Relaxed structures: Al0.1875Ga0.8125N/In0.125Al0.5Ga0.375N on Al0.1875Ga0.8125N(10−10)

Each layer is strained to the substrate's lattice, and an alloy is one quasirandom cell.

Bulk In0.125Al0.5Ga0.375N, strained in its (10-10) plane (8 Al, 6 Ga, 2 In and 16 N atoms), relaxed in r2SCAN+rVV10:
32
Lattice="10.284 0 0 0 6.334 0 0 -3.167 5.5312" pbc="T T T"
Ga 3.778 1.588 0.94
Al 9.054 1.567 0.94
Ga 3.822 4.748 0.907
N 0.617 4.763 0.917
N 5.813 4.755 0.871
Al 9.001 4.752 0.917
N 0.65 1.57 0.974
N 5.719 1.59 1.039
N 3.083 3.185 1.728
Al 1.251 -0.01 1.846
Al 1.22 3.176 1.819
Ga 6.478 3.167 1.826
N 8.442 3.157 1.794
N 3.156 -0.015 1.887
Ga 6.418 0.009 1.862
N 8.411 -0.004 1.853
N 0.635 0.047 3.649
N 5.944 3.05 3.648
Al 3.787 0.024 3.688
Al 9.044 0.009 3.675
N 5.685 0.142 3.653
N 0.715 3.124 3.663
In 3.83 3.145 3.669
Ga 9.039 3.134 3.681
Ga 1.234 -1.561 4.62
N 8.598 -1.553 4.638
N 3.186 -1.459 4.644
In 6.476 -1.539 4.628
N 8.373 1.522 4.637
Al 1.235 1.563 4.627
Al 6.461 1.565 4.603
N 3.102 1.459 4.657

A superlattice of the two layers (22 Al, 38 Ga, 4 In and 64 N atoms), relaxed in r2SCAN:
128
Lattice="10.284 0 0 0 6.334 0 0 0 22.0274" pbc="T T T"
N 5.804 4.742 0.838
Ga 9.058 1.585 0.912
N 0.685 4.742 0.895
Ga 3.829 4.715 0.929
Ga 9.007 4.734 0.873
N 0.719 1.587 0.965
Ga 3.787 1.611 0.983
N 5.722 1.583 1.076
Al 1.283 3.182 1.833
N 8.359 3.162 1.817
Al 1.274 6.314 1.812
N 3.161 6.311 1.829
Ga 6.415 6.305 1.847
N 8.37 6.326 1.796
N 3.17 3.185 1.934
Ga 6.407 3.189 1.873
N 0.656 3.17 3.618
N 0.667 6.328 3.61
Ga 8.999 6.329 3.647
Al 3.832 3.172 3.687
N 5.73 3.182 3.689
Ga 8.999 3.166 3.656
Ga 3.835 6.326 3.658
N 5.787 6.315 3.676
Ga 1.282 1.584 4.567
N 3.234 1.612 4.559
Ga 6.407 1.586 4.577
N 8.364 1.58 4.577
Ga 1.281 4.748 4.578
N 3.229 4.72 4.572
Ga 6.413 4.744 4.604
N 8.368 4.748 4.585
N 0.687 1.582 6.441
Ga 3.823 1.583 6.412
N 5.776 1.584 6.412
Ga 9.01 1.581 6.417
N 5.774 4.75 6.426
N 0.687 4.752 6.447
Ga 3.822 4.751 6.418
Ga 9.013 4.751 6.422
Al 1.279 0 7.321
N 3.175 0.001 7.347
Ga 6.412 0 7.328
N 8.359 0 7.339
Al 1.268 3.167 7.324
N 3.157 3.166 7.322
Ga 6.42 3.167 7.327
N 8.37 3.166 7.344
Al 3.831 0.001 9.113
N 0.665 3.17 9.121
Ga 3.831 3.17 9.146
N 0.656 6.333 9.105
N 5.731 6.332 9.144
N 5.787 3.174 9.155
Ga 8.998 3.169 9.189
Ga 8.999 6.333 9.173
N 3.223 1.533 10.007
Ga 6.419 1.575 10.044
N 3.228 4.806 10.016
Ga 1.272 1.576 10.067
N 8.378 1.576 10.13
Ga 1.274 4.76 10.077
Ga 6.416 4.764 10.072
N 8.376 4.759 10.139
Ga 3.82 1.559 11.846
N 0.618 1.569 11.923
N 5.776 1.585 11.857
Al 9.006 1.567 11.913
N 0.62 4.772 11.942
Ga 3.821 4.785 11.861
N 5.785 4.761 11.916
Al 9.004 4.769 11.925
N 3.087 3.17 12.605
Al 1.248 0.011 12.824
Ga 6.425 0.034 12.809
N 8.409 0.004 12.846
Ga 6.481 3.148 12.753
Al 1.219 3.163 12.771
N 8.444 3.165 12.768
N 3.154 0.008 12.852
Al 3.792 0.033 14.646
Al 9.045 0.015 14.648
N 0.638 0.054 14.622
N 5.687 0.155 14.597
N 5.933 3.032 14.576
N 0.728 3.121 14.62
In 3.817 3.143 14.578
Ga 9.045 3.135 14.641
N 3.109 1.469 15.613
N 8.375 1.529 15.594
Al 1.244 1.566 15.591
Al 6.462 1.568 15.555
Ga 1.244 4.774 15.573
In 6.468 4.785 15.552
N 8.594 4.78 15.589
N 3.199 4.87 15.589
N 0.626 1.595 17.406
Ga 3.831 1.583 17.395
N 5.818 1.588 17.352
Al 9.007 1.586 17.395
Al 9.058 4.736 17.413
Ga 3.79 4.753 17.424
N 0.658 4.739 17.457
N 5.733 4.755 17.509
N 3.098 0.017 18.226
Al 1.232 0.009 18.304
Ga 6.48 0.001 18.31
Al 1.26 3.159 18.327
Ga 6.428 3.173 18.339
N 8.42 3.164 18.313
N 8.447 6.324 18.261
N 3.164 3.153 18.378
N 0.645 3.212 20.126
Al 9.051 3.175 20.121
N 5.693 3.297 20.13
N 5.94 6.225 20.134
Ga 9.045 6.301 20.138
Al 3.801 3.188 20.176
N 0.73 6.291 20.15
In 3.828 6.313 20.185
N 8.363 4.685 21.045
Ga 1.257 1.612 21.099
In 6.467 1.628 21.145
N 8.586 1.618 21.053
Al 1.254 4.722 21.099
Al 6.455 4.728 21.072
N 3.208 1.725 21.167
N 3.116 4.606 21.167
